Relaxed structures: Im-3m Li(110) on R-3m Sb(0001)

15 cells of Li(110) on 8 of Sb(0001), with [3-3-5] along [41-50]; the film is strained by +1.8% and −0.3% in the plane and −0.1% along its normal. The learned potential PET-MAD placed the film on the substrate, for up to three pairs of terminations. DFT then relaxed up to 6 Å on each side of the interface, with the rest of the substrate held and the rest of the film rigid, and the same atoms of each slab alone.

The interface (Li75Sb64), relaxed in r2SCAN+rVV10:
139
Lattice="-2.1648 11.2488 0 -10.8241 -3.7496 0 0 0 38.4" pbc="T T F"
Sb -10.823 -3.744 6.95
Sb -8.659 0.005 6.95
Sb -4.329 0.005 6.95
Sb -10.823 3.755 6.95
Sb -6.494 3.755 6.95
Sb -2.164 3.755 6.95
Sb -8.659 7.504 6.95
Sb -4.329 7.504 6.95
Sb -8.656 -2.495 8.452
Sb -10.821 1.255 8.452
Sb -6.492 1.255 8.452
Sb -2.162 1.255 8.452
Sb -8.656 5.004 8.452
Sb -4.327 5.004 8.452
Sb -6.492 8.754 8.452
Sb -2.162 8.754 8.452
Sb -10.819 -1.246 10.771
Sb -6.49 -1.246 10.771
Sb -8.654 2.503 10.771
Sb -4.325 2.503 10.771
Sb -10.819 6.253 10.771
Sb -6.49 6.253 10.771
Sb -2.16 6.253 10.771
Sb -4.325 10.002 10.771
Sb -8.659 0 12.261
Sb -4.33 0 12.261
Sb 0 0 12.261
Sb -10.824 3.75 12.261
Sb -6.494 3.75 12.261
Sb -2.165 3.75 12.261
Sb -8.659 7.499 12.261
Sb -4.33 7.499 12.261
Sb -8.659 -2.5 14.523
Sb -10.824 1.25 14.523
Sb -6.495 1.25 14.523
Sb -2.165 1.25 14.523
Sb -8.659 5 14.523
Sb -4.33 5 14.523
Sb -6.495 8.749 14.523
Sb -2.165 8.749 14.523
Sb -10.826 -1.239 16.013
Sb -8.69 2.482 15.999
Sb -6.496 6.281 16
Sb -4.34 9.997 16.013
Sb -6.569 -1.218 16.13
Sb -4.333 2.502 16.07
Sb -10.829 6.25 16.085
Sb -2.232 6.299 16.132
Sb -6.536 3.768 18.043
Sb -8.686 0.037 18.095
Sb -4.372 7.505 18.096
Sb -0.029 0.016 18.22
Sb -4.262 -0.039 18.261
Sb -10.825 3.62 18.322
Sb -2.09 3.722 18.26
Sb -8.546 7.566 18.319
Sb -6.495 1.309 19.541
Sb -4.384 4.965 19.526
Sb -8.649 -2.461 19.657
Sb -2.192 8.72 19.66
Sb -8.65 4.997 19.791
Sb -2.185 1.269 19.891
Sb -11.316 1.445 20.296
Sb -6.873 9.061 20.276
Li -8.765 0.374 20.974
Li -4.689 7.364 21.01
Li -6.229 3.606 21.376
Li -4.818 0.559 21.628
Li -10.798 6.23 21.578
Li -2.92 3.951 21.65
Li -10.088 -2.277 22.037
Li -6.945 -1.909 22.015
Li -9.464 3.317 21.959
Li -7.615 6.543 21.963
Li -1.805 7.008 22.04
Li -3.108 9.913 22.01
Li -2.148 1.281 22.561
Li -11.012 0.508 22.705
Li -5.957 9.274 22.701
Li -7.159 1.902 23.959
Li -5.232 5.26 23.976
Li -8.827 -0.839 24.441
Li -4.16 2.413 24.397
Li -11.381 4.677 24.407
Li -8.239 4.761 24.426
Li -9.733 7.537 24.397
Li -3.682 8.081 24.436
Li -12.743 7.357 24.49
Li -5.726 -0.689 24.553
Li -2.264 5.314 24.556
Li -2.73 -0.387 24.717
Li -10.043 2.029 24.698
Li -1.012 2.566 24.736
Li -6.772 7.693 24.705
Li -9.608 -2.444 26.971
Li -6.578 -2.194 26.971
Li -10.907 0.306 26.971
Li -7.877 0.556 26.971
Li -4.846 0.806 26.971
Li -1.815 1.056 26.971
Li -9.175 3.305 26.971
Li -6.145 3.555 26.971
Li -3.114 3.805 26.971
Li -10.474 6.055 26.971
Li -7.444 6.305 26.971
Li -4.413 6.555 26.971
Li -1.382 6.805 26.971
Li -5.712 9.305 26.971
Li -2.681 9.555 26.971
Li -8.739 -0.94 29.388
Li -5.708 -0.69 29.388
Li -2.678 -0.44 29.388
Li -10.038 1.81 29.388
Li -7.007 2.06 29.388
Li -3.977 2.31 29.388
Li -0.946 2.56 29.388
Li -11.337 4.56 29.388
Li -8.306 4.81 29.388
Li -5.275 5.06 29.388
Li -2.245 5.31 29.388
Li -12.636 7.309 29.388
Li -9.605 7.559 29.388
Li -6.574 7.809 29.388
Li -3.543 8.059 29.388
Li -9.62 -2.426 31.75
Li -6.59 -2.176 31.75
Li -10.919 0.324 31.75
Li -7.888 0.574 31.75
Li -4.858 0.824 31.75
Li -1.827 1.074 31.75
Li -9.187 3.324 31.75
Li -6.157 3.574 31.75
Li -3.126 3.824 31.75
Li -10.486 6.073 31.75
Li -7.455 6.323 31.75
Li -4.425 6.573 31.75
Li -1.394 6.823 31.75
Li -5.723 9.323 31.75
Li -2.693 9.573 31.75

The strained slab of Im-3m Li(110) alone (Li75), relaxed in r2SCAN+rVV10:
75
Lattice="-2.1648 11.2488 0 -10.8241 -3.7496 0 0 0 23.04" pbc="T T F"
Li -4.978 0.901 6.746
Li -1.949 1.162 6.744
Li -9.335 3.405 6.747
Li -3.271 3.914 6.738
Li -10.62 6.167 6.747
Li -7.585 6.391 6.749
Li -1.544 6.916 6.749
Li -9.743 -2.328 6.754
Li -6.705 -2.106 6.754
Li -11.064 0.418 6.752
Li -8.014 0.648 6.755
Li -6.302 3.632 6.756
Li -4.563 6.662 6.751
Li -5.846 9.406 6.752
Li -2.821 9.662 6.752
Li -8.745 -0.933 9.12
Li -5.711 -0.669 9.11
Li -2.677 -0.422 9.109
Li -10.038 1.817 9.114
Li -7.008 2.086 9.114
Li -3.976 2.325 9.107
Li -0.952 2.573 9.116
Li -11.345 4.578 9.107
Li -8.316 4.821 9.115
Li -5.281 5.073 9.107
Li -2.252 5.325 9.109
Li -12.639 7.33 9.111
Li -9.608 7.569 9.114
Li -6.586 7.824 9.112
Li -3.552 8.072 9.116
Li -9.575 -2.456 11.523
Li -6.545 -2.206 11.523
Li -10.874 0.294 11.523
Li -7.843 0.544 11.523
Li -4.813 0.794 11.523
Li -1.782 1.044 11.523
Li -9.142 3.294 11.523
Li -6.112 3.543 11.523
Li -3.081 3.793 11.523
Li -10.441 6.043 11.523
Li -7.41 6.293 11.523
Li -4.38 6.543 11.523
Li -1.349 6.793 11.523
Li -5.679 9.293 11.523
Li -2.648 9.543 11.523
Li -8.706 -0.952 13.94
Li -5.675 -0.702 13.94
Li -2.645 -0.452 13.94
Li -10.005 1.798 13.94
Li -6.974 2.048 13.94
Li -3.943 2.298 13.94
Li -0.913 2.548 13.94
Li -11.304 4.548 13.94
Li -8.273 4.798 13.94
Li -5.242 5.048 13.94
Li -2.212 5.298 13.94
Li -12.603 7.298 13.94
Li -9.572 7.548 13.94
Li -6.541 7.798 13.94
Li -3.51 8.047 13.94
Li -9.587 -2.438 16.302
Li -6.556 -2.188 16.302
Li -10.886 0.312 16.302
Li -7.855 0.562 16.302
Li -4.825 0.812 16.302
Li -1.794 1.062 16.302
Li -9.154 3.312 16.302
Li -6.123 3.562 16.302
Li -3.093 3.812 16.302
Li -10.453 6.061 16.302
Li -7.422 6.311 16.302
Li -4.392 6.561 16.302
Li -1.361 6.811 16.302
Li -5.691 9.311 16.302
Li -2.66 9.561 16.302
